Relaxed structures: Fm-3m Pt(100) on R-3m NaYS2(10-14)

4 cells of Pt(100) on 1 of NaYS2(10-14), with [001] along [1-210]; the film is strained by +1.5% and +0.6% in the plane and −1.7% along its normal. The learned potential PET-MAD placed the film on the substrate, for up to three pairs of terminations. DFT then relaxed up to 6 Å on each side of the interface, with the rest of the substrate held and the rest of the film rigid, and the same atoms of each slab alone.

The interface (Na7Pt24S14Y7), relaxed in r2SCAN+rVV10:
52
Lattice="3.9587 0 0 0 7.9919 0 0 0 43.2" pbc="T T F"
S 1.982 6.346 7.093
Na 0.003 4.247 7.214
S 1.98 2.053 7.291
Y 0.002 0.126 7.377
S 0 0.292 10.017
Y 1.979 2.21 10.022
Na 1.978 6.169 10.01
S 3.958 4.085 10.112
S 1.979 2.248 12.783
Na 0 0.148 12.853
Y 0 4.144 12.853
S 1.979 6.041 12.924
S 0 4.208 15.595
S 0 0.01 15.736
Na 1.979 2.109 15.666
Y 1.979 6.105 15.666
S 1.979 6.169 18.407
Y 0 0.074 18.478
S 1.979 1.971 18.549
Na 0 4.07 18.478
S 0 0.102 21.189
Na 1.979 5.973 21.234
Y 1.979 1.999 21.309
S 0 3.876 21.368
Na 0.001 7.984 23.945
S 1.98 2.025 24.073
Y 0 4.056 24.124
S 1.98 5.905 24.085
Pt 1.978 1.352 26.35
Pt 1.978 5.346 26.363
Pt 3.957 3.317 26.733
Pt 3.957 7.332 26.683
Pt 3.957 1.325 28.488
Pt 1.977 3.366 28.501
Pt 3.957 5.356 28.487
Pt 1.978 7.368 28.467
Pt 1.978 1.357 30.413
Pt 3.957 3.353 30.384
Pt 1.978 5.363 30.41
Pt 3.957 7.346 30.386
Pt 3.957 1.356 32.301
Pt 1.978 3.354 32.301
Pt 3.957 5.352 32.301
Pt 1.978 7.35 32.301
Pt 1.979 1.355 34.228
Pt 0 3.353 34.228
Pt 1.979 5.351 34.228
Pt 0 7.349 34.228
Pt 0 1.356 36.106
Pt 1.98 3.353 36.106
Pt 0 5.351 36.106
Pt 1.98 7.349 36.106

The strained slab of Fm-3m Pt(100) alone (Pt24), relaxed in r2SCAN+rVV10:
24
Lattice="3.9587 0 0 0 7.9919 0 0 0 23.04" pbc="T T F"
Pt 1.981 1.302 6.801
Pt 0.002 3.3 6.801
Pt 1.981 5.298 6.801
Pt 0.002 7.296 6.801
Pt 0.002 1.302 8.659
Pt 1.981 3.3 8.659
Pt 0.001 5.298 8.659
Pt 1.981 7.296 8.659
Pt 1.98 1.302 10.563
Pt 0.001 3.3 10.563
Pt 1.98 5.298 10.563
Pt 0.001 7.296 10.563
Pt 0.001 1.302 12.482
Pt 1.98 3.3 12.482
Pt 0.001 5.298 12.482
Pt 1.98 7.296 12.482
Pt 1.981 1.301 14.409
Pt 0.002 3.299 14.409
Pt 1.981 5.297 14.409
Pt 0.002 7.295 14.409
Pt 0.002 1.302 16.288
Pt 1.981 3.3 16.288
Pt 0.002 5.298 16.288
Pt 1.981 7.296 16.288
